Relaxed structures: Cr2ZrS4

The outermost plane of S on both faces of a (001) film of Cr2ZrS4 was replaced by O, Se or Te. The film has 14 atoms in its cell. They relaxed, at the in-plane lattice that an earlier step gave it.

A (001) film of Cr2ZrS4, about 11 Å thick (on the ordered crystal's own axes), spin-polarized, relaxed in PBEsol:
14
Lattice="3.4273 0 0 -1.7136 6.5458 0 0 0 21.7483" pbc="T T F"
S 1.714 3.622 6.528
Cr 0 5.228 7.031
S 0 0.253 7.098
Zr 0 2.589 8.137
S 0 4.885 9.329
Cr 1.714 6.464 9.517
S 1.714 1.638 9.816
S 1.714 6.412 11.932
Cr 1.714 1.585 12.232
S 0 3.165 12.419
Zr 0 5.461 13.611
S 1.714 1.251 14.65
Cr 0 2.822 14.718
S 1.714 4.428 15.22

A (001) film of Cr2ZrS4, about 11 Å thick (on the ordered crystal's own axes), spin-polarized, relaxed in r2SCAN:
14
Lattice="3.4273 0 0 -1.7136 6.5458 0 0 0 21.7483" pbc="T T F"
S 1.714 3.565 6.344
Cr 0 5.27 6.763
S 0 0.29 6.984
Zr 0 2.624 8.043
S 0 4.817 9.288
Cr 1.714 6.421 9.459
S 1.714 1.633 9.736
S 1.714 6.417 12.013
Cr 1.714 1.628 12.289
S 0 3.233 12.46
Zr 0 5.426 13.705
S 1.714 1.214 14.764
Cr 0 2.779 14.986
S 1.714 4.485 15.404

A (001) film of Cr2ZrS4, about 11 Å thick (on the ordered crystal's own axes), with O for the outermost S, spin-polarized, relaxed in PBEsol:
14
Lattice="3.4273 0 0 -1.7136 6.5458 0 0 0 21.6936" pbc="T T F"
S 0 0.855 6.393
O 1.714 3.667 7.035
Zr 0 3.014 7.741
Cr 1.714 0.282 7.757
S 0 5.198 9.352
S 1.714 1.741 9.571
Cr 0 0.139 9.923
Cr 1.714 1.365 11.771
S 1.714 6.309 12.123
S 0 2.851 12.342
Cr 0 1.222 13.937
Zr 0 5.035 13.953
O 1.714 4.383 14.659
S 1.714 0.649 15.3

A (001) film of Cr2ZrS4, about 11 Å thick (on the ordered crystal's own axes), with Se for the outermost S, spin-polarized, relaxed in PBEsol:
14
Lattice="3.4273 0 0 -1.7136 6.5458 0 0 0 21.6936" pbc="T T F"
Se 1.714 3.807 6.525
S 0 0.373 7.101
Cr 0 5.458 7.429
Zr 0 2.63 8.271
Cr 1.714 6.398 9.364
S 0 4.889 9.539
S 1.714 1.533 9.88
S 1.714 6.517 11.813
S 0 3.161 12.154
Cr 1.714 1.652 12.33
Zr 0 5.419 13.422
Cr 0 2.592 14.265
S 1.714 1.131 14.592
Se 1.714 4.242 15.169

A (001) film of Cr2ZrS4, about 11 Å thick (on the ordered crystal's own axes), with Te for the outermost S, spin-polarized, relaxed in PBEsol:
14
Lattice="3.4273 0 0 -1.7136 6.5458 0 0 0 21.6936" pbc="T T F"
Te 1.714 3.768 6.214
S 0 0.401 7.093
Cr 0 5.503 7.395
Zr 0 2.635 8.302
Cr 1.714 6.424 9.351
S 0 4.906 9.506
S 1.714 1.541 9.895
S 1.714 6.509 11.798
S 0 3.143 12.188
Cr 1.714 1.626 12.342
Zr 0 5.415 13.392
Cr 0 2.546 14.299
S 1.714 1.103 14.6
Te 1.714 4.282 15.48
